Relaxed crystal structures

Sr5SnNb36O96 (Pm), relaxed in r2SCAN:
{"group": "Pm", "cell": {"a": 11.875, "b": 10.26, "c": 14.799, "beta": 90.36}, "sites": [["Sr", "1a", 0, 0, 0], ["Sr", "1a", 0.3319, 0, 0.0001], ["Sr", "1a", 0.6645, 0, 0.0003], ["Sr", "1b", 0.3241, 0.5, 0.501], ["Sr", "1b", 0.6576, 0.5, 0.5007], ["Sn", "1b", 0.9663, 0.5, 0.4899], ["Nb", "1a", 0.15, 0, 0.8098], ["Nb", "1a", 0.1877, 0, 0.5969], ["Nb", "1a", 0.4831, 0, 0.8104], ["Nb", "1a", 0.5216, 0, 0.5969], ["Nb", "1a", 0.8167, 0, 0.8112], ["Nb", "1a", 0.8539, 0, 0.5974], ["Nb", "1b", 0.149, 0.5, 0.311], ["Nb", "1b", 0.1804, 0.5, 0.0969], ["Nb", "1b", 0.4813, 0.5, 0.3106], ["Nb", "1b", 0.5138, 0.5, 0.0971], ["Nb", "1b", 0.8148, 0.5, 0.3072], ["Nb", "1b", 0.8464, 0.5, 0.0957], ["Nb", "2c", 0.1486, 0.1848, 0.4153], ["Nb", "2c", 0.1515, 0.3184, 0.6627], ["Nb", "2c", 0.1784, 0.1825, 0.163], ["Nb", "2c", 0.1851, 0.3147, 0.915], ["Nb", "2c", 0.4821, 0.1842, 0.4156], ["Nb", "2c", 0.4869, 0.3171, 0.6624], ["Nb", "2c", 0.5115, 0.1824, 0.1629], ["Nb", "2c", 0.5176, 0.3147, 0.9151], ["Nb", "2c", 0.8165, 0.1847, 0.4161], ["Nb", "2c", 0.8205, 0.3161, 0.6634], ["Nb", "2c", 0.8443, 0.1809, 0.1627], ["Nb", "2c", 0.8507, 0.3144, 0.9152], ["O", "1a", 0.0033, 0, 0.6005], ["O", "1a", 0.165, 0, 0.1112], ["O", "1a", 0.1676, 0, 0.4588], ["O", "1a", 0.3306, 0, 0.8223], ["O", "1a", 0.3374, 0, 0.5985], ["O", "1a", 0.4977, 0, 0.1114], ["O", "1a", 0.5088, 0, 0.4578], ["O", "1a", 0.6642, 0, 0.8228], ["O", "1a", 0.6713, 0, 0.6007], ["O", "1a", 0.8313, 0, 0.1107], ["O", "1a", 0.8347, 0, 0.4575], ["O", "1a", 0.997, 0, 0.8217], ["O", "1b", 0.1666, 0.5, 0.9583], ["O", "1b", 0.1686, 0.5, 0.6187], ["O", "1b", 0.3296, 0.5, 0.3182], ["O", "1b", 0.331, 0.5, 0.1007], ["O", "1b", 0.4983, 0.5, 0.6115], ["O", "1b", 0.5005, 0.5, 0.9582], ["O", "1b", 0.6636, 0.5, 0.3247], ["O", "1b", 0.6647, 0.5, 0.1007], ["O", "1b", 0.8329, 0.5, 0.958], ["O", "1b", 0.8351, 0.5, 0.6072], ["O", "1b", 0.9945, 0.5, 0.3239], ["O", "1b", 0.9966, 0.5, 0.1012], ["O", "2c", 0.0016, 0.311, 0.9163], ["O", "2c", 0.1655, 0.3043, 0.0553], ["O", "2c", 0.1659, 0.1267, 0.9136], ["O", "2c", 0.1656, 0.3764, 0.2107], ["O", "2c", 0.1673, 0.1472, 0.287], ["O", "2c", 0.1674, 0.1969, 0.5551], ["O", "2c", 0.1681, 0.3505, 0.7877], ["O", "2c", 0.1696, 0.1228, 0.7105], ["O", "2c", 0.1735, 0.3702, 0.4085], ["O", "2c", 0.3321, 0.1709, 0.1451], ["O", "2c", 0.3318, 0.1822, 0.4178], ["O", "2c", 0.3349, 0.3267, 0.6436], ["O", "2c", 0.3361, 0.3095, 0.9192], ["O", "2c", 0.4958, 0.3729, 0.4139], ["O", "2c", 0.4989, 0.3515, 0.7872], ["O", "2c", 0.4995, 0.1266, 0.9137], ["O", "2c", 0.4999, 0.3048, 0.0557], ["O", "2c", 0.5024, 0.1233, 0.7108], ["O", "2c", 0.502, 0.1483, 0.2873], ["O", "2c", 0.5015, 0.3761, 0.2114], ["O", "2c", 0.5035, 0.1948, 0.5551], ["O", "2c", 0.6654, 0.1695, 0.1441], ["O", "2c", 0.6662, 0.1957, 0.4173], ["O", "2c", 0.6678, 0.3309, 0.6426], ["O", "2c", 0.6687, 0.309, 0.9189], ["O", "2c", 0.8279, 0.3525, 0.7874], ["O", "2c", 0.8318, 0.3755, 0.2116], ["O", "2c", 0.8334, 0.1266, 0.9142], ["O", "2c", 0.8332, 0.149, 0.2875], ["O", "2c", 0.8339, 0.1236, 0.7111], ["O", "2c", 0.8336, 0.3047, 0.0556], ["O", "2c", 0.8356, 0.3765, 0.4179], ["O", "2c", 0.8369, 0.1946, 0.5553], ["O", "2c", 0.9978, 0.1697, 0.1453], ["O", "2c", 0.9976, 0.1907, 0.4157], ["O", "2c", 0.9981, 0.325, 0.6522]]}

Sr5PbNb36O96 (Pm), relaxed in r2SCAN:
{"group": "Pm", "cell": {"a": 11.878, "b": 10.26, "c": 14.796, "beta": 90.47}, "sites": [["Sr", "1a", 0, 0, 0], ["Sr", "1a", 0.3328, 0, 0.9999], ["Sr", "1a", 0.6659, 0, 0.0001], ["Sr", "1b", 0.3292, 0.5, 0.4997], ["Sr", "1b", 0.6626, 0.5, 0.4998], ["Pb", "1b", 0.9894, 0.5, 0.5006], ["Nb", "1a", 0.1525, 0, 0.8102], ["Nb", "1a", 0.19, 0, 0.5966], ["Nb", "1a", 0.4856, 0, 0.8102], ["Nb", "1a", 0.5236, 0, 0.5967], ["Nb", "1a", 0.8191, 0, 0.8108], ["Nb", "1a", 0.8566, 0, 0.5968], ["Nb", "1b", 0.1518, 0.5, 0.3103], ["Nb", "1b", 0.1868, 0.5, 0.0968], ["Nb", "1b", 0.4852, 0.5, 0.3102], ["Nb", "1b", 0.5201, 0.5, 0.0968], ["Nb", "1b", 0.8184, 0.5, 0.3095], ["Nb", "1b", 0.8532, 0.5, 0.0967], ["Nb", "2c", 0.1506, 0.1846, 0.415], ["Nb", "2c", 0.1567, 0.3173, 0.6625], ["Nb", "2c", 0.1577, 0.1826, 0.1622], ["Nb", "2c", 0.189, 0.3148, 0.9149], ["Nb", "2c", 0.484, 0.1845, 0.4151], ["Nb", "2c", 0.4901, 0.3173, 0.6622], ["Nb", "2c", 0.491, 0.1826, 0.1621], ["Nb", "2c", 0.5221, 0.3148, 0.9147], ["Nb", "2c", 0.8176, 0.1846, 0.4153], ["Nb", "2c", 0.8232, 0.3161, 0.6629], ["Nb", "2c", 0.8245, 0.1821, 0.1621], ["Nb", "2c", 0.8554, 0.3148, 0.9151], ["O", "1a", 0.0062, 0, 0.6002], ["O", "1a", 0.1705, 0, 0.1109], ["O", "1a", 0.1714, 0, 0.458], ["O", "1a", 0.3333, 0, 0.822], ["O", "1a", 0.3397, 0, 0.5994], ["O", "1a", 0.5037, 0, 0.111], ["O", "1a", 0.5071, 0, 0.4579], ["O", "1a", 0.6667, 0, 0.8222], ["O", "1a", 0.6733, 0, 0.6002], ["O", "1a", 0.8372, 0, 0.1108], ["O", "1a", 0.8386, 0, 0.4578], ["O", "1a", 0.9999, 0, 0.8218], ["O", "1b", 0.0033, 0.5, 0.1002], ["O", "1b", 0.1708, 0.5, 0.6139], ["O", "1b", 0.1713, 0.5, 0.9579], ["O", "1b", 0.3329, 0.5, 0.3204], ["O", "1b", 0.337, 0.5, 0.0999], ["O", "1b", 0.5021, 0.5, 0.611], ["O", "1b", 0.5049, 0.5, 0.9578], ["O", "1b", 0.666, 0.5, 0.3225], ["O", "1b", 0.6704, 0.5, 0.1], ["O", "1b", 0.8355, 0.5, 0.6109], ["O", "1b", 0.8379, 0.5, 0.958], ["O", "1b", 0.9987, 0.5, 0.3205], ["O", "2c", 0.0027, 0.3284, 0.6464], ["O", "2c", 0.0042, 0.1703, 0.1437], ["O", "2c", 0.0063, 0.3104, 0.9165], ["O", "2c", 0.1673, 0.1477, 0.2866], ["O", "2c", 0.1694, 0.1268, 0.9134], ["O", "2c", 0.1697, 0.3512, 0.7868], ["O", "2c", 0.1696, 0.3763, 0.2103], ["O", "2c", 0.1708, 0.1957, 0.5549], ["O", "2c", 0.1716, 0.1233, 0.7105], ["O", "2c", 0.1719, 0.3717, 0.4111], ["O", "2c", 0.1727, 0.3044, 0.0547], ["O", "2c", 0.3334, 0.1871, 0.4176], ["O", "2c", 0.337, 0.3283, 0.6437], ["O", "2c", 0.3376, 0.1706, 0.1436], ["O", "2c", 0.34, 0.31, 0.9173], ["O", "2c", 0.5009, 0.1483, 0.2867], ["O", "2c", 0.5009, 0.3729, 0.4136], ["O", "2c", 0.5023, 0.3517, 0.7866], ["O", "2c", 0.5028, 0.1268, 0.9134], ["O", "2c", 0.5034, 0.3763, 0.2106], ["O", "2c", 0.5047, 0.1234, 0.7106], ["O", "2c", 0.5052, 0.1951, 0.555], ["O", "2c", 0.5063, 0.3045, 0.0549], ["O", "2c", 0.6669, 0.1908, 0.4173], ["O", "2c", 0.6702, 0.3294, 0.6435], ["O", "2c", 0.6711, 0.1701, 0.1434], ["O", "2c", 0.6731, 0.3097, 0.9173], ["O", "2c", 0.8336, 0.1482, 0.2868], ["O", "2c", 0.8341, 0.3518, 0.787], ["O", "2c", 0.8353, 0.3735, 0.4141], ["O", "2c", 0.8363, 0.1267, 0.9136], ["O", "2c", 0.8356, 0.3761, 0.2108], ["O", "2c", 0.8376, 0.1234, 0.7108], ["O", "2c", 0.8386, 0.195, 0.5551], ["O", "2c", 0.8397, 0.3045, 0.055], ["O", "2c", 0.9997, 0.19, 0.4166]]}
